Relaxed structures from a DFT study of interstitial H in amorphous InGaZnO4 (cooled at 3 K/ps)

They can include metastable forms and reference structures, such as a clean host or a free molecule. Learned potentials proposed many of the starting structures, and made any amorphous part.

A periodic cell (24 Ga, 24 In, 96 O and 24 Zn atoms), relaxed in r2SCAN:
168
Lattice="12.9457 0 0 0 12.9457 0 0 0 12.9457" pbc="T T T"
O 2.27 6.378 0.048
Zn 3.41 4.911 0.087
O 6.018 10.911 0.062
Zn 1.037 2.429 0.219
O 5.126 7.812 0.237
In 11.04 8.441 0.2
O 5.547 1.025 0.267
O 12.384 6.677 0.543
Ga 9.806 0.595 0.839
O 5.128 4.45 0.863
O 9.566 7.213 0.926
In 2.325 10.442 0.917
Ga 12.037 4.852 0.968
Zn 12.406 11.519 1.015
Ga 5.193 12.356 1.297
In 6.272 6.124 1.392
Zn 5.569 9.355 1.438
O 12.24 9.576 1.4
Zn 7.192 1.389 1.508
In 4.347 2.492 1.532
Ga 9.374 3.765 1.506
O 10.843 12.384 1.754
In 1.155 6.936 1.911
O 4.254 10.803 1.895
O 7.963 4.842 1.984
O 1.179 11.782 2.036
O 0.966 1.934 2.054
O 9.069 1.933 2.059
O 0.589 4.923 2.161
O 7.097 7.985 2.19
O 2.118 8.808 2.246
O 10.933 4.258 2.334
O 3.998 0.583 2.41
O 6.57 12.705 2.521
Zn 2.08 0.496 2.649
Ga 8.921 7.631 2.553
O 6.114 2.482 2.912
Ga 1.222 3.456 3.021
O 3.112 3.543 3.041
O 2.985 6.409 2.988
O 9.962 9.067 3.238
Ga 11.909 9.204 3.153
O 5.678 5.723 3.453
O 12.724 7.602 3.461
Ga 3.143 8.153 3.631
O 4.866 8.779 3.551
Zn 11.038 12.175 3.599
Ga 3.912 5.055 3.738
In 7.209 4.134 3.758
Ga 5.698 0.759 3.878
Zn 4.591 10.697 3.858
Zn 1.114 11.299 3.984
O 12.226 10.723 4.115
Zn 11.307 4.258 4.246
O 8.564 6.788 4.185
Zn 9.238 1.593 4.284
In 6.474 7.655 4.31
O 0.124 3.348 4.538
O 1.55 0.228 4.642
O 9.347 3.518 4.661
Ga 9.242 9.753 4.83
O 2.82 10.734 4.787
O 11.095 0.744 4.898
O 7.422 1.008 4.988
O 9.419 11.582 4.962
O 5.375 12.027 4.97
O 4.385 1.474 5.083
O 7.421 9.53 5.072
O 2.355 7.855 5.241
O 11.34 5.937 5.35
In 0.356 7.04 5.37
O 3.92 4.631 5.532
In 0.325 1.609 5.618
O 6.854 4.195 5.729
Ga 9.727 6.804 5.658
Zn 7.275 12.056 5.681
In 3.385 12.679 5.871
Ga 3.714 2.881 6.066
O 9.928 8.606 6.12
Ga 10.506 12.466 6.232
Zn 6.636 2.289 6.259
O 6.071 7.325 6.299
Ga 9.166 3.892 6.502
O 0.187 8.774 6.519
In 2.112 9.581 6.456
O 2.199 2.104 6.753
In 5.497 5.37 6.846
O 8.948 5.7 6.934
O 0.752 5.75 6.98
O 10.93 3.653 7.136
In 7.038 9.103 7.103
O 11.505 11.216 7.111
O 2.057 11.56 7.268
O 8.156 2.669 7.435
O 5.076 2.822 7.362
Zn 11.821 5.337 7.355
O 9.929 0.625 7.547
O 7.71 11.447 7.47
In 11.446 9.119 7.604
O 12.823 1.108 7.666
O 4.572 12.875 7.899
O 2.993 8.469 7.991
Zn 11.091 2.07 8.209
O 11.239 7.026 8.193
O 5.526 9.91 8.22
O 3.843 5.591 8.268
In 2.046 6.593 8.281
In 0.084 11.951 8.349
Ga 4.862 1.592 8.749
O 7.923 8.124 8.673
Zn 6.213 11.679 8.724
In 1.563 1.862 8.79
O 6.446 5.394 8.79
In 8.413 6.065 8.944
Zn 3.203 11.845 8.889
Ga 4.324 8.943 9.144
In 9.261 12.436 9.108
Ga 7.792 2.765 9.182
O 0.197 10.061 9.309
O 10.427 9.328 9.444
Ga 4.902 5.717 9.733
O 1.59 12.713 9.669
O 3.391 1.808 9.757
O 6.162 2.285 9.862
O 1.359 3.626 9.904
O 8.743 4.167 9.893
O 11.306 12.381 9.902
Ga 11.174 7.185 10.004
Ga 8.683 9.111 10.022
O 8.627 1.291 10.128
O 11.422 2.638 10.102
O 3.54 10.328 10.122
O 1.94 7.341 10.214
O 8.295 10.987 10.182
O 12.264 5.675 10.425
O 4.948 7.571 10.367
Zn 1.671 9.388 10.358
O 5.809 12.441 10.445
O 9.444 6.937 10.626
Ga 12.667 3.889 10.694
In 11.637 10.457 10.836
Zn 3.085 3.224 10.966
Zn 11.837 0.845 11.157
O 4.52 4.662 11.162
O 12.066 8.262 11.282
In 9.607 2.929 11.394
In 6.855 0.983 11.497
Zn 4.607 11.401 11.521
O 7.594 8.886 11.551
Ga 1.501 12.572 11.556
O 0.707 1.258 11.7
In 0.63 6.747 11.698
Ga 6.289 7.678 11.712
Zn 6.232 4.101 12.092
O 0.079 11.471 12.114
O 7.023 6.037 12.241
Zn 9.014 6.071 12.339
Zn 3.39 7.823 12.277
O 2.022 9.118 12.273
O 10.068 10.134 12.3
In 8.053 10.883 12.308
O 7.617 2.811 12.404
O 10.688 1.547 12.543
O 12.894 3.952 12.534
O 2.996 11.997 12.46
O 10.022 4.462 12.826
O 2.935 3.017 12.912
O 8.275 12.88 12.94
